Relaxed structures from a DFT study of gaseous TiCpMe3; name: (cyclopentadienyl)trimethyltitanium

They can include metastable forms and fragments. An ion may have rearranged or come apart. Learned potentials proposed many of the starting structures.

The neutral form of TiCpMe3 (8 C, 14 H and 1 Ti atoms, singlet), relaxed in ωB97X-D3(BJ):
23
pbc="F F F"
Ti -0.155 -0.303 0.034
C 0.354 1.841 0.897
C -0.316 2.023 -0.338
C 0.498 1.491 -1.368
C 1.669 0.969 -0.766
C 1.583 1.186 0.631
H -0.023 2.127 1.877
H -1.307 2.458 -0.467
H 0.253 1.463 -2.428
H 2.48 0.454 -1.282
H 2.317 0.874 1.372
C -1.123 -1.005 -1.666
H -0.433 -1.211 -2.501
H -1.922 -0.335 -2.027
H -1.584 -1.96 -1.352
C 1.1 -1.872 0.561
H 1.545 -1.747 1.562
H 1.91 -2.056 -0.164
H 0.441 -2.761 0.583
C -1.615 -0.369 1.511
H -2.05 -1.383 1.429
H -2.423 0.369 1.376
H -1.197 -0.253 2.525

The cation of TiCpMe3 (8 C, 14 H and 1 Ti atoms, charge +1, doublet), relaxed in ωB97X-D3(BJ):
23
pbc="F F F"
Ti -0.263 0.01 0.108
C 0.546 1.934 1.136
C -0.402 2.305 0.144
C 0.1 1.901 -1.122
C 1.363 1.283 -0.908
C 1.635 1.305 0.487
H 0.444 2.095 2.209
H -1.352 2.807 0.328
H -0.383 2.065 -2.087
H 2.017 0.873 -1.68
H 2.528 0.908 0.974
C -0.185 -1.971 -1.167
H -0.191 -2.747 -1.944
H 0.05 -1.046 -1.751
H -1.232 -1.929 -0.798
C 0.84 -2.297 -0.075
H 0.997 -1.535 0.737
H 1.841 -2.44 -0.504
H 0.551 -3.206 0.47
C -1.975 -0.005 1.23
H -2.823 0.042 0.518
H -2.173 0.689 2.056
H -1.936 -1.04 1.64

The anion of TiCpMe3 (8 C, 14 H and 1 Ti atoms, charge -1, doublet), relaxed in ωB97X-D3(BJ):
23
pbc="F F F"
Ti -0.28 -0.117 -0.039
C 1.129 1.543 0.995
C 1.531 1.602 -0.368
C 2.101 0.362 -0.708
C 2.057 -0.474 0.443
C 1.479 0.266 1.508
H 0.615 2.335 1.543
H 1.361 2.44 -1.045
H 2.454 0.064 -1.696
H 2.385 -1.513 0.488
H 1.296 -0.096 2.52
C -1.646 -1.146 1.313
H -1.903 -0.502 2.181
H -1.178 -2.066 1.721
H -2.599 -1.446 0.834
C -0.244 -1.704 -1.528
H -1.292 -1.806 -1.876
H 0.391 -1.54 -2.421
H 0.043 -2.683 -1.089
C -1.699 1.429 -0.616
H -2.119 1.954 0.266
H -2.542 0.896 -1.101
H -1.338 2.2 -1.324
